Relaxed structures: Sn(100) on SrF2(110) (fluorite structure)

The metal film is strained to fit the substrate, and the learned potential PET-MAD placed it. DFT then relaxed the substrate's upper half and the film's two nearest planes, with the rest of the film rigid.

The interface (40 F, 40 Sn and 20 Sr atoms), relaxed in r2SCAN+rVV10:
100
Lattice="0 5.7633 0 -16.3011 0 0 0 0 31.1945" pbc="T T F"
F -14.263 1.361 5.502
F -10.187 1.361 5.502
F -6.112 1.361 5.502
F -2.037 1.361 5.502
F -14.263 4.409 5.5
F -10.188 4.409 5.5
F -6.113 4.409 5.5
F -2.037 4.409 5.5
Sr -12.226 0.003 5.627
Sr -8.151 0.003 5.627
Sr -4.076 0.003 5.627
Sr -0.001 0.003 5.627
F -12.226 1.444 7.546
F -8.151 1.444 7.546
F -4.076 1.444 7.546
F -0.001 1.444 7.546
Sr -14.266 2.885 7.473
Sr -10.191 2.885 7.473
Sr -6.116 2.885 7.473
Sr -2.04 2.885 7.473
F -12.226 4.322 7.543
F -8.151 4.322 7.543
F -4.076 4.322 7.543
F -0.001 4.322 7.543
Sr -12.226 0 9.581
Sr -8.151 0 9.581
Sr -4.075 0 9.581
Sr 0 0 9.581
F -14.264 1.441 9.581
F -10.188 1.441 9.581
F -6.113 1.441 9.581
F -2.038 1.441 9.581
F -14.264 4.322 9.581
F -10.188 4.322 9.581
F -6.113 4.322 9.581
F -2.038 4.322 9.581
F -8.155 1.431 11.599
F -4.071 1.427 11.601
Sr -14.267 2.931 11.612
F -12.209 4.312 11.591
F -8.145 4.308 11.608
F -4.079 4.309 11.609
F -0.029 4.308 11.591
F -16.21 1.42 11.686
F -12.329 1.425 11.686
Sr -10.181 2.864 11.672
Sr -6.114 2.868 11.669
Sr -2.051 2.86 11.666
F -14.271 4.446 13.499
F -10.194 1.341 13.599
F -6.112 1.344 13.586
F -2.04 1.341 13.604
F -2.059 4.343 13.641
F -10.181 4.359 13.623
Sr -12.176 5.71 13.591
Sr -4.089 5.749 13.557
Sr -0.066 5.698 13.589
Sr -8.142 5.75 13.551
F -6.11 4.356 13.71
F -14.3 1.34 14.326
Sn -14.55 1.483 16.598
Sn -1.51 1.479 16.795
Sn -15.55 4.331 16.848
Sn -5.81 4.333 16.776
Sn -2.523 4.328 16.828
Sn -11.245 1.474 16.909
Sn -8.008 1.498 16.903
Sn -4.778 1.492 16.857
Sn -12.328 4.309 16.9
Sn -9.104 4.331 16.881
Sn -13.942 1.46 19.723
Sn -4.157 1.461 19.724
Sn -0.878 1.46 19.694
Sn -16.133 4.343 19.715
Sn -12.873 4.346 19.746
Sn -6.347 4.347 19.731
Sn -3.101 4.344 19.723
Sn -10.671 1.463 19.773
Sn -7.409 1.464 19.757
Sn -9.615 4.348 19.757
Sn -14.632 1.463 22.682
Sn -11.371 1.463 22.682
Sn -8.111 1.463 22.682
Sn -4.851 1.463 22.682
Sn -1.591 1.463 22.682
Sn -15.447 4.345 22.682
Sn -12.187 4.345 22.682
Sn -8.926 4.345 22.682
Sn -5.666 4.345 22.682
Sn -2.406 4.345 22.682
Sn -13.817 1.463 25.615
Sn -10.556 1.463 25.615
Sn -7.296 1.463 25.615
Sn -4.036 1.463 25.615
Sn -0.776 1.463 25.615
Sn -16.262 4.345 25.615
Sn -13.002 4.345 25.615
Sn -9.741 4.345 25.615
Sn -6.481 4.345 25.615
Sn -3.221 4.345 25.615

The substrate's slab alone (40 F and 20 Sr atoms), relaxed in r2SCAN+rVV10:
60
Lattice="0 5.7633 0 -16.3011 0 0 0 0 31.1945" pbc="T T F"
F -14.263 1.361 5.502
F -10.187 1.361 5.502
F -6.112 1.361 5.502
F -2.037 1.361 5.502
F -14.263 4.409 5.5
F -10.188 4.409 5.5
F -6.113 4.409 5.5
F -2.037 4.409 5.5
Sr -12.226 0.003 5.627
Sr -8.151 0.003 5.627
Sr -4.076 0.003 5.627
Sr -0.001 0.003 5.627
F -12.226 1.444 7.546
F -8.151 1.444 7.546
F -4.076 1.444 7.546
F -0.001 1.444 7.546
Sr -14.266 2.885 7.473
Sr -10.191 2.885 7.473
Sr -6.116 2.885 7.473
Sr -2.04 2.885 7.473
F -12.226 4.322 7.543
F -8.151 4.322 7.543
F -4.076 4.322 7.543
F -0.001 4.322 7.543
Sr -12.226 0 9.581
Sr -8.151 0 9.581
Sr -4.075 0 9.581
Sr 0 0 9.581
F -14.264 1.441 9.581
F -10.188 1.441 9.581
F -6.113 1.441 9.581
F -2.038 1.441 9.581
F -14.264 4.322 9.581
F -10.188 4.322 9.581
F -6.113 4.322 9.581
F -2.038 4.322 9.581
F -12.225 1.444 11.617
F -8.15 1.444 11.617
F -4.074 1.444 11.617
F 0.001 1.444 11.617
F -12.225 4.322 11.615
F -8.15 4.322 11.615
F -4.075 4.322 11.615
F 0.001 4.322 11.615
Sr -14.264 2.882 11.688
Sr -10.188 2.882 11.688
Sr -6.113 2.882 11.688
Sr -2.038 2.882 11.688
Sr -12.228 5.761 13.537
Sr -8.152 5.761 13.537
Sr -4.077 5.761 13.537
Sr -0.002 5.761 13.537
F -14.262 1.353 13.654
F -10.187 1.353 13.654
F -6.112 1.353 13.654
F -2.037 1.353 13.654
F -14.263 4.403 13.659
F -10.188 4.403 13.659
F -6.113 4.403 13.659
F -2.037 4.403 13.659

The strained film alone (40 Sn atoms), relaxed in r2SCAN+rVV10:
40
Lattice="0 5.7633 0 -16.3011 0 0 0 0 31.1945" pbc="T T F"
Sn -14.635 1.822 15.972
Sn -11.375 1.822 15.972
Sn -8.114 1.822 15.972
Sn -4.854 1.822 15.972
Sn -1.594 1.822 15.972
Sn -15.617 4.704 15.967
Sn -12.357 4.704 15.967
Sn -9.097 4.704 15.967
Sn -5.836 4.704 15.967
Sn -2.576 4.704 15.967
Sn -14.012 1.825 18.834
Sn -10.752 1.825 18.834
Sn -7.492 1.825 18.834
Sn -4.231 1.825 18.834
Sn -0.971 1.825 18.834
Sn -16.231 4.707 18.832
Sn -12.971 4.707 18.832
Sn -9.711 4.707 18.832
Sn -6.451 4.707 18.832
Sn -3.19 4.707 18.832
Sn -14.716 1.82 21.778
Sn -11.455 1.82 21.778
Sn -8.195 1.82 21.778
Sn -4.935 1.82 21.778
Sn -1.675 1.82 21.778
Sn -15.531 4.702 21.778
Sn -12.271 4.702 21.778
Sn -9.01 4.702 21.778
Sn -5.75 4.702 21.778
Sn -2.49 4.702 21.778
Sn -13.901 1.82 24.711
Sn -10.64 1.82 24.711
Sn -7.38 1.82 24.711
Sn -4.12 1.82 24.711
Sn -0.86 1.82 24.711
Sn -13.085 4.702 24.711
Sn -9.825 4.702 24.711
Sn -6.565 4.702 24.711
Sn -3.305 4.702 24.711
Sn -0.045 4.702 24.711
